Relaxed structures: amorphous Ge36In9Se55

A learned potential made each cell by melting and quenching, and DFT then relaxed it at 0 K.

A cell of the glass, with its volume free (Ge35In8Se53), relaxed in r2SCAN+rVV10:
96
Lattice="13.83 0 0 0 13.83 0 0 0 13.83" pbc="T T T"
Se 2.262 8.52 0.037
Ge 7.193 12.931 0.107
Se 6.344 8.445 0.206
Se 1.136 12.424 0.389
Ge 2.273 3.843 0.712
Se 12.229 9.3 0.67
Ge 12.189 3.784 1.022
Se 6.38 0.947 1.278
Se 10.126 2.355 1.424
Se 7.688 4.884 1.428
Ge 5.783 6.389 1.38
Ge 9.524 6.405 1.409
Se 4.041 11.114 1.637
Se 8.037 11.362 1.658
Ge 13.334 0.115 1.822
Se 11.166 12.556 1.822
Ge 6.086 10.016 2.037
Se 2.524 1.194 2.241
Ge 12.946 10.937 2.415
Se 8.948 8.391 2.545
Se 11.502 5.911 2.603
In 4.569 13.45 2.6
Ge 1.558 4.896 3.099
Se 13.431 3.213 3.254
Se 5.006 6.718 3.595
Ge 10.095 2.383 3.782
Ge 6.035 8.802 4.194
Se 7.753 2.195 4.252
Se 0.631 6.906 4.27
Ge 2.75 1.635 4.523
Ge 11.565 4.368 4.595
Ge 10.242 7.946 4.649
Se 11.67 10.143 4.641
Se 2.024 10.628 4.641
Se 3.009 3.926 4.923
Se 11.313 0.666 4.958
Se 4.485 0.095 5.232
Se 7.746 11.569 5.378
Ge 3.999 9.517 5.534
Se 0.79 0.736 5.625
Ge 8.103 9.126 5.603
In 10.273 12.26 5.65
In 0.127 9.218 5.909
Se 8.581 5.644 5.983
Ge 13.552 5.556 6.109
Ge 7.751 3.436 6.23
In 2.338 12.559 6.733
Se 3.349 7.553 6.795
Se 5.648 2.999 7.156
Se 12.807 7.475 7.38
Se 4.48 10.952 7.485
Ge 6.888 0.833 7.841
Ge 1.054 1.972 7.769
Se 9.115 2.23 7.873
Se 7.458 8.797 7.902
Ge 1.346 4.556 7.997
Se 0.252 11.09 7.979
Ge 7.647 11.894 8.109
Ge 8.086 6.424 8.28
Se 10.079 12.287 8.374
Ge 3.606 8.986 8.674
Se 2.756 0.52 8.766
Se 12.886 1.046 8.802
Se 13.066 4.748 9.228
Ge 6.197 5.112 9.462
Se 10.175 6.559 9.461
Ge 1.494 9.78 9.571
Ge 7.82 3.133 9.812
Ge 11.059 10.198 9.825
Se 3.002 4.391 9.888
Ge 0.671 13.239 10.068
Se 6.59 1.112 10.25
Se 5.081 8.351 10.358
Ge 12.735 2.82 10.642
Se 0.13 8.264 10.785
Ge 7.958 11.93 10.891
Se 2.474 11.338 11.089
Ge 1.366 3.367 11.277
Se 12.341 11.792 11.376
Ge 9.286 5.661 11.47
Se 9.485 3.277 11.563
Se 9.176 9.848 11.594
Se 6.999 6.121 11.652
Ge 2.22 6.88 11.851
Se 5.771 11.97 12.252
Ge 0.945 0.358 12.506
In 4.2 9.671 12.505
Se 2.874 1.884 12.636
Se 9.059 13.508 12.585
In 6.361 3.249 12.845
In 0.333 10.183 12.821
Se 0.685 5.16 12.944
Se 10.631 6.677 13.127
In 10.647 11.258 13.392
Se 12.834 1.345 13.536
Se 4.279 5.244 13.778

A cell of the glass, with its volume free (Ge36In10Se55), relaxed in r2SCAN+rVV10:
101
Lattice="13.856 0 0 0 13.856 0 0 0 13.856" pbc="T T T"
Se 13.837 4.316 0.408
Ge 12.552 6.445 0.391
Se 5.692 2.767 0.554
In 2.37 12.721 0.565
Se 3.345 5.97 1.142
Se 7.016 12.856 1.06
Ge 7.919 3.792 1.269
Se 5.553 9.558 1.421
Ge 8.84 11.034 1.397
Ge 8.818 0.43 1.684
Se 0.017 13.232 1.798
Ge 4.089 3.772 1.935
Se 10.53 5.863 1.852
Ge 2.301 2.074 1.992
Ge 13.327 10.645 1.975
Se 10.553 12.726 2.011
Se 13.513 7.718 2.219
Se 2.157 10.533 2.214
Ge 7.615 8.416 2.431
Ge 11.071 8.198 2.715
Ge 3.711 8.552 2.788
Se 3.548 0.191 2.866
Ge 5.877 11.572 3.1
Se 11.84 2.244 3.225
Se 8.466 2.113 3.261
Ge 6.898 5.051 3.444
Ge 0.33 2.594 3.536
Se 8.063 10.51 3.799
In 1.386 12.773 4.009
Se 4.749 4.042 4.179
In 11.374 4.8 4.236
Se 0.402 4.869 4.316
Se 6.281 7.276 4.312
Se 13.06 10.955 4.56
Se 10.998 7.416 5.131
Se 1.699 8.233 5.063
Se 8.546 4.602 5.228
Se 6.67 13.395 5.248
Se 0.804 1.211 5.471
Ge 6.405 2.073 5.65
Ge 10.73 10.915 5.594
Se 10.178 13.383 5.607
In 12.026 1.326 5.947
Se 5.034 10.008 5.931
In 13.161 8.538 6.134
Ge 7.883 6.803 6.278
Ge 2.777 9.711 6.492
Se 2.032 12.03 6.565
In 4.554 12.868 6.711
Se 11.648 3.785 6.809
Ge 0.315 4.186 6.857
Se 3.59 5.726 6.967
Se 4.197 1.678 7.051
Se 8.347 10.023 7.287
Ge 8.248 13.218 7.331
Ge 5.91 5.767 7.806
Se 7.876 1.95 7.857
Se 13.719 6.485 7.907
Se 11.974 10.314 7.872
Se 12.567 0.462 8.635
Ge 2.191 6.781 8.586
In 6.064 9.906 8.648
Se 2.405 9.178 8.776
Ge 5.664 1.452 9.042
Ge 9.902 9.648 9.044
Se 5.65 12.51 9.105
Se 9.737 7.217 9.371
Ge 9.772 3.781 9.481
Se 5.596 7.42 9.517
Ge 5.769 3.934 9.591
Ge 10.975 1.524 10.044
Se 2.498 0.498 10.09
Se 0.624 3.745 10.234
Se 9.126 13.793 10.413
Ge 3.481 12.016 10.584
Ge 1.93 5.704 10.833
Se 13.672 8.493 10.917
In 0.153 13.504 10.892
Se 7.738 3.664 11.092
Se 11.965 11.727 11.117
In 7.721 7.6 11.253
Se 6.849 10.091 11.449
Ge 9.207 10.51 11.425
Se 4.024 4.569 11.503
In 11.519 7.158 11.528
Se 10.912 4.598 11.797
Ge 7.451 1.221 11.95
Ge 4.041 1.295 12.108
Ge 13.082 3.617 12.144
Se 12.332 1.325 12.195
Se 1.279 11.422 12.318
Se 3.435 8.431 12.351
Ge 10.064 12.631 12.493
Ge 1.206 7.268 12.73
Ge 13.032 10.191 12.784
Se 4.546 12.744 12.779
Se 9.858 8.631 12.904
Ge 4.564 6.461 12.995
Se 6.846 6.445 13.442
Se 1.891 1.541 13.536
Se 9.266 1.774 13.601

A cell of the glass, with its volume free (Ge35In8Se54), relaxed in r2SCAN+rVV10:
97
Lattice="13.8279 0 0 0 13.8279 0 0 0 13.8279" pbc="T T T"
Se 2.975 0.705 0.013
In 3.167 6.39 0.309
Se 5.303 7.855 0.507
Se 7.205 10.899 0.522
Ge 2.9 3.07 0.635
Se 12.167 6.602 0.612
Ge 8.732 1.403 0.675
Ge 9.725 10.221 0.72
Ge 12.206 9.045 0.917
Ge 0.934 8.959 1.121
Se 4.864 4.271 1.366
Se 10.842 12.323 1.582
Ge 7.404 13.07 1.737
Ge 1.135 0.514 1.932
Se 2.14 10.839 2.034
Se 5.003 13.126 2.141
Se 8.74 5.718 2.383
Se 1.686 6.984 2.465
Se 1.578 2.877 2.554
Ge 11.168 5.961 2.646
Se 7.155 2.211 3.102
Se 12.001 3.821 3.086
Se 9.264 9.549 3.122
Ge 7.373 7.807 3.267
Ge 3.661 8.33 3.527
Ge 7.947 11.501 3.823
Ge 7.89 4.251 4.334
Se 10.738 0.944 4.374
In 1.068 10.976 4.437
Se 11.527 7.495 4.474
Ge 5.227 12.968 4.519
Ge 10.215 3.278 4.602
Se 5.836 10.48 4.648
Se 4.243 6.083 4.82
Se 12.443 11.696 4.776
Se 2.775 13.209 4.794
Ge 6.057 1.527 5.162
Se 2.435 9.127 5.611
Se 0.495 5.013 5.704
Se 7.982 7.514 5.703
Se 3.256 2.93 5.839
Se 9.08 11.643 5.943
Se 0.037 1.295 5.979
Ge 12.218 5.966 6.146
Ge 9.646 0.079 6.274
Ge 5.879 6.719 6.444
Ge 2.304 0.895 6.646
Ge 12.977 12.959 6.691
Se 10.826 4.168 6.842
In 2.259 6.696 6.8
Se 7.877 1.479 6.89
Ge 6.666 10.084 7.165
Se 6.442 4.622 7.483
Se 0.856 11.789 7.81
Se 5.301 12.316 7.788
Ge 4.304 3.688 7.86
Se 4.895 8.302 7.871
In 13.569 3.473 8.105
Se 11.169 13.559 8.11
Ge 12.314 7.254 8.285
Se 11.353 9.427 8.299
Se 2.85 5.163 8.904
Se 0.712 7.68 8.95
Ge 2.802 0.308 9.065
Ge 6.603 0.068 9.301
Se 8.126 7.18 9.42
Ge 13.568 10.132 9.352
Se 4.692 1.919 9.456
Se 8.955 3.026 9.708
Ge 3.694 11.778 9.708
Se 0.959 1.482 10.226
Se 8.936 11.028 10.243
Se 11.472 6.145 10.343
Ge 9.132 5.256 10.385
In 9.962 8.683 10.836
Se 5.08 9.434 11.07
Ge 10.684 2.208 11.295
Se 5.447 5.012 11.294
Ge 12.615 11.616 11.345
Se 5.11 13.08 11.386
In 13.164 3.87 11.628
In 6.445 7.353 11.77
In 6.923 11.231 11.758
Se 12.304 9.292 12.214
Se 1.134 11.826 12.226
Se 9.534 0.18 12.302
Ge 1.075 0.332 12.317
Se 2.138 4.409 12.708
Ge 8.718 5.168 12.819
Se 1.992 8.482 12.777
Se 6.721 1.814 13.027
Se 8.77 7.572 13.149
Ge 6.441 4.116 13.221
Ge 11.536 12.983 13.239
Se 10.461 3.698 13.415
Ge 4.057 9.861 13.423
Se 13.07 1.125 13.71

A cell of the glass, with its volume free (Ge36In10Se55), relaxed in r2SCAN+rVV10:
101
Lattice="13.8415 0 0 0 13.8415 0 0 0 13.8415" pbc="T T T"
Ge 11.593 12.57 0.037
Ge 11.083 5.329 0.323
Se 1.357 6.69 0.273
Ge 2.516 8.885 0.331
Se 3.9 12.116 0.602
Se 10.733 0.824 0.904
Se 6.99 0.533 0.968
Ge 3.181 5.398 1.041
Ge 12.762 2.174 1.184
Se 6.719 9.695 1.168
Ge 4.519 0.677 1.314
Ge 9.033 8.423 1.475
Se 12.36 10.969 1.547
In 7.798 12 1.46
Se 0.671 0.689 1.607
Se 9.304 4.373 1.576
Se 11.79 6.899 2.018
Se 4.671 7.064 1.957
Se 6.128 3.405 2.531
Se 1.576 9.674 2.628
Se 2.539 3.834 2.716
Ge 10.395 10.274 2.817
Ge 3.306 11.306 2.809
Se 12.304 3.055 3.333
Ge 10.117 5.761 3.414
In 10.342 0.914 3.562
Se 8.286 7.476 3.716
Se 9.091 12.134 3.703
Ge 4.246 2.162 3.754
In 6.229 5.721 3.81
Ge 7.917 2.274 3.858
Ge 0.429 1.507 4.003
Se 5.163 10.364 3.97
In 3.152 7.904 4.076
Se 2.674 12.954 4.348
Se 12.584 13.352 4.303
Se 0.868 6.332 4.405
Se 11.649 9.501 4.764
Se 6.584 0.539 4.905
Se 7.961 4.047 5.549
Ge 10.425 4.591 5.711
Se 4.587 6.284 5.752
Ge 2.302 4.851 5.852
In 0.436 11.215 5.859
Ge 4.051 11.437 5.996
Se 2.462 9.329 6.233
Se 10.255 1.179 6.334
Se 13.523 3.391 6.445
Ge 0.425 7.72 6.431
Ge 11.693 13.107 6.532
Ge 3.965 2.881 6.587
Se 10.063 6.807 6.796
Ge 10.913 10.656 6.761
Se 2.558 0.824 7.039
Se 8.481 10.39 7.028
Ge 6.196 1.366 7.178
Ge 7.69 7.704 7.315
Ge 0.533 1.755 7.909
Se 1.677 6.189 7.983
Ge 12.201 7.054 7.956
Ge 8.601 1.515 8.117
Se 5.796 12.995 8.066
Se 5.044 8.85 8.443
Se 13.07 13.658 8.415
Ge 13.471 4.776 8.612
Ge 12.023 9.441 8.643
Se 6.183 4.599 8.746
Se 9.681 3.52 8.958
Se 0.324 10.319 8.97
Ge 4.073 3.332 9.288
Ge 3.992 0.231 9.448
In 8.543 10.044 9.64
Se 9.378 13.711 9.735
Se 8.216 7.438 9.777
Se 0.757 2.909 9.915
In 5.527 6.731 10.217
Se 3.09 11.726 10.272
Ge 4.801 10.106 10.39
Ge 11.027 1.835 10.474
Ge 1.382 8.71 10.623
Se 10.946 10.211 10.637
Se 3.192 5.261 10.841
In 7.605 3.709 10.854
Se 13.321 7.118 10.855
Se 5.986 1.4 11.123
Se 6.811 11.246 11.224
Se 2.18 1.162 12.113
Se 12.914 13.274 12.123
In 8.169 0.325 12.239
Se 10.199 6.221 12.177
Se 4.817 8.484 12.17
Se 9.481 2.61 12.382
Ge 11.741 8.233 12.371
Ge 7.279 9.047 12.641
In 1.702 12.434 12.647
Se 6.504 5.312 12.701
Ge 4.292 4.389 12.833
Se 0.683 9.965 12.818
Ge 4.287 1.863 12.899
Se 9.412 11.838 13.13
Se 12.87 3.861 13.392

A cell of the glass, with its volume free (Ge36In8Se55), relaxed in r2SCAN+rVV10:
99
Lattice="13.8449 0 0 0 13.8449 0 0 0 13.8449" pbc="T T T"
Ge 9.45 0.317 0.08
Se 3.796 1.43 0.208
Ge 12.194 7.112 0.506
Ge 6.22 4.85 0.648
Ge 13.287 10.595 0.735
Se 7.069 13.106 0.718
Ge 6.272 8.83 0.76
Se 7.631 6.678 0.864
Se 7.465 2.906 1.156
Se 0.706 2.563 1.337
Se 1.392 9.668 1.732
Se 4.092 4.792 1.812
Se 10.844 4.091 1.982
Ge 11.719 11.548 2.395
Se 11.114 13.816 2.414
Se 9.899 9.974 2.547
Ge 12.989 3.652 2.788
In 3.09 2.195 2.856
Se 5.034 11.222 3.188
Se 5.639 1.165 3.477
Ge 12.756 7.988 3.475
Se 0.212 5.692 3.569
Se 2.174 13.614 3.572
Ge 9.325 3.186 3.826
Se 4.4 7.464 4.068
Se 13.213 11.315 4.239
Se 7.349 4.857 4.351
Se 8.103 12.738 4.36
Ge 4.356 13.207 4.393
Ge 9.978 0.647 4.724
Ge 9.307 10.654 4.732
Se 13.401 2.482 4.778
Ge 5.135 9.54 4.829
Se 10.916 7.489 5.038
Se 3.182 3.711 5.072
In 13.587 13.748 5.23
In 5.783 3.016 5.452
Se 0.655 8.44 5.519
In 12.442 5.452 5.719
Se 7.567 9.274 5.713
Se 10.411 3.8 5.993
Ge 8.728 5.839 6.357
Ge 11.119 10.955 6.437
Ge 3.906 7.15 6.493
Se 7.951 1.496 6.607
Ge 7.204 12.987 6.711
Se 4.735 13.133 6.708
Se 11.246 13.331 6.745
Se 4.221 9.582 6.962
Ge 13.146 9.646 7.112
Se 1.266 0.782 7.273
Ge 6.14 6.243 7.281
Ge 2.286 3.174 7.366
Se 0.413 4.949 7.533
Ge 1.551 7.203 7.632
Se 1.054 11.151 7.776
Ge 7.257 10.575 7.94
Se 5.351 3.981 7.984
Ge 10.147 7.897 8.49
Se 9.722 10.464 8.497
Ge 7.376 2.74 8.81
Se 8.931 4.681 8.852
Se 12.568 8.296 8.933
Se 11.619 2.563 9.106
Se 6.457 7.479 9.405
In 13.733 1.115 9.502
Se 3.44 9.517 10.109
Ge 0.9 11.421 10.138
Se 12.55 12.544 10.072
Se 2.546 5.582 10.367
Se 5.525 13.171 10.398
Se 12.829 5.44 10.571
Ge 7.884 5.85 10.823
Se 1.908 1.597 11.049
Se 9.694 7.632 11.033
Se 8.777 0.671 11.126
Ge 6.398 1.655 11.098
In 4.425 7.314 11.103
Ge 10.529 2.317 11.163
In 2.86 13.006 11.157
Ge 1.34 9.253 11.256
Ge 0.791 6.782 11.415
Ge 11.215 6.077 12.184
Se 5.336 4.596 12.258
Se 7.205 9.44 12.402
Ge 12.176 13.029 12.402
Se 9.755 4.155 12.467
In 6.085 11.689 12.523
Se 12.042 1.507 12.831
Ge 0.827 3.788 12.915
Se 12.375 9.175 12.919
Se 10.261 11.919 13.133
Ge 3.344 3.82 13.502
Ge 2.488 9.645 13.451
Se 3.594 11.813 13.501
Ge 6.198 1.348 13.648
Se 0.326 12.578 13.568
Se 4.022 7.81 13.726
Se 0.714 6.291 13.827

A cell of the glass, with its volume free (Ge36In10Se55), relaxed in r2SCAN+rVV10:
101
Lattice="13.8646 0 0 0 13.8646 0 0 0 13.8646" pbc="T T T"
Se 8.318 0.472 0.031
Ge 10.677 0.61 0.113
Ge 2.964 2.992 0.078
Se 12.742 6.436 0.17
Se 1.265 1.357 0.524
Ge 5.947 8.985 0.542
Se 10.704 9.143 0.57
Ge 3.346 8.76 0.748
Ge 6.956 11.35 0.672
Se 11.273 12.275 0.665
Se 3.062 6.258 1.018
In 9.279 6.969 0.97
In 5.55 5.191 1.348
Se 11.429 2.436 1.427
Se 7.902 3.759 1.643
Se 3.154 12.279 1.625
Se 6.922 7.397 2.115
Ge 5.055 0.712 2.2
Ge 7.666 1.358 2.273
Se 4.029 3.063 2.31
Se 0.212 9.605 2.497
Se 13.413 13.566 2.706
Ge 1.124 11.767 2.922
Se 10.43 5.642 2.977
Se 0.456 6.18 3.341
Ge 12.091 7.49 3.278
Se 7.012 11.386 3.331
Se 3.855 8.532 3.639
Se 10.702 10.767 3.787
Ge 1.585 8.337 4.036
Ge 9.607 0.792 4.133
Ge 11.512 12.983 4.09
Ge 4.513 11.456 4.164
Se 0.8 2.49 4.302
Se 4.942 0.298 4.651
Se 10.818 2.779 5.113
Ge 1.27 4.738 5.138
Ge 3.738 5.202 5.082
Se 1.82 11.864 5.164
In 9.363 6.232 5.4
Se 7.133 4.52 5.525
Se 7.423 7.978 5.594
In 2.762 1.307 5.677
In 7.813 10.858 5.747
Se 11.708 7.547 5.757
Ge 11.71 9.988 5.827
Se 8.485 13.71 6.082
Se 12.394 13.195 6.294
Se 1.192 8.401 6.361
Ge 13.071 2.06 6.518
Se 5.256 11.291 6.657
Ge 0.188 10.659 6.822
Se 3.904 3.405 6.884
Ge 6.362 6.341 7.042
Ge 3.864 6.91 6.997
Ge 7.06 2.413 7.073
Se 13.724 4.813 7.093
Ge 9.584 2.909 7.273
Se 9.838 10.282 7.362
Se 1.392 0.2 7.638
Ge 4.503 9.253 7.708
Se 9.981 5.282 8.039
In 10.312 12.913 8.046
In 1.959 4.273 8.535
Se 11.143 1.745 8.725
Ge 7.721 5.552 9.03
Se 6.502 8.928 8.991
Ge 12.321 9.533 8.955
Se 2.986 10.593 9.216
Se 4.874 0.665 9.303
Se 3.407 6.289 9.255
Se 7.236 3.252 9.527
Ge 2.561 0.594 9.625
Se 0.163 7.806 10.031
Se 8.548 12.507 10.004
Se 12.168 11.794 10.074
Ge 4.617 2.888 10.448
Se 1.68 2.63 10.53
Se 10.474 8.673 10.541
Se 12.725 4.661 10.578
Ge 10.798 3.094 10.884
In 5.237 10.047 10.909
Ge 1.727 9.312 10.974
Ge 10.071 11.09 11.114
Se 1.646 12.911 11.159
Ge 7.617 6.476 11.453
Se 12.086 1.111 12.02
Se 3.622 8.28 11.99
In 12.5 8.389 12.346
Se 5.801 12.16 12.253
Se 7.409 8.688 12.424
Se 5.889 5.099 12.469
Ge 2.578 5.149 12.634
Se 9.534 5.529 12.633
Ge -0.001 4.818 12.7
Se 0.448 10.294 12.712
Se 4.714 1.695 12.847
Ge 7.921 3.446 12.971
In 3.446 13.178 12.977
Ge 13.226 2.586 13.644
Ge 9.406 11.014 13.566
